Relaxed surfaces of Nb (Im-3m)

Miller indices refer to the conventional cell with roughly a = 3.3 Å. A slab's termination, or an adsorbate's site, needn't be the most stable one. Unless it was free, the lattice is the bulk crystal's, which may come from another functional.

A (110) slab with F added as an adsorbate (FNb16), relaxed in RPBE with the first 8 atoms held:
17
Lattice="5.7647 0 0 -1.9216 5.435 0 0 0 21.8403" pbc="T T F"
Nb 0 0 6.251
Nb 2.882 0 6.251
Nb -0.961 2.718 6.251
Nb 1.922 2.718 6.251
Nb 0.961 1.359 8.481
Nb 3.843 1.359 8.481
Nb 0 4.076 8.481
Nb 2.882 4.076 8.481
Nb 1.925 2.715 10.821
Nb 2.879 0.003 10.872
Nb 5.762 0.002 10.894
Nb 4.8 2.719 10.872
Nb 0.066 4.03 13.023
Nb 3.773 1.408 13.123
Nb 0.978 1.383 13.158
Nb 2.865 4.052 13.158
F 5.299 0.329 14.552

A (110) slab with F added as an adsorbate (FNb16), relaxed in RPBE with the first 8 atoms held:
17
Lattice="5.7647 0 0 -1.9216 5.435 0 0 0 21.8403" pbc="T T F"
Nb 0 0 6.251
Nb 2.882 0 6.251
Nb -0.961 2.718 6.251
Nb 1.922 2.718 6.251
Nb 0.961 1.359 8.481
Nb 3.843 1.359 8.481
Nb 0 4.076 8.481
Nb 2.882 4.076 8.481
Nb 1.922 2.718 10.805
Nb 0 0 10.886
Nb 2.882 0 10.88
Nb -0.961 2.718 10.88
Nb 3.762 1.416 13.087
Nb 0.081 4.019 13.087
Nb 0.99 1.4 13.15
Nb 2.853 4.035 13.15
F 0 0 14.562

A (110) slab with F added as an adsorbate (FNb16), relaxed in RPBE with the first 8 atoms held:
17
Lattice="5.7647 0 0 -1.9216 5.435 0 0 0 21.8403" pbc="T T F"
Nb 0 0 6.251
Nb 2.882 0 6.251
Nb -0.961 2.718 6.251
Nb 1.922 2.718 6.251
Nb 0.961 1.359 8.481
Nb 3.843 1.359 8.481
Nb 0 4.076 8.481
Nb 2.882 4.076 8.481
Nb 2.858 0.015 10.859
Nb -0.939 2.7 10.859
Nb 1.937 2.74 10.876
Nb 3.824 5.408 10.873
Nb 3.841 1.354 13.035
Nb -0.003 4.073 13.035
Nb 2.882 4.075 13.026
Nb 0.958 1.355 13.455
F 0.974 1.378 15.373
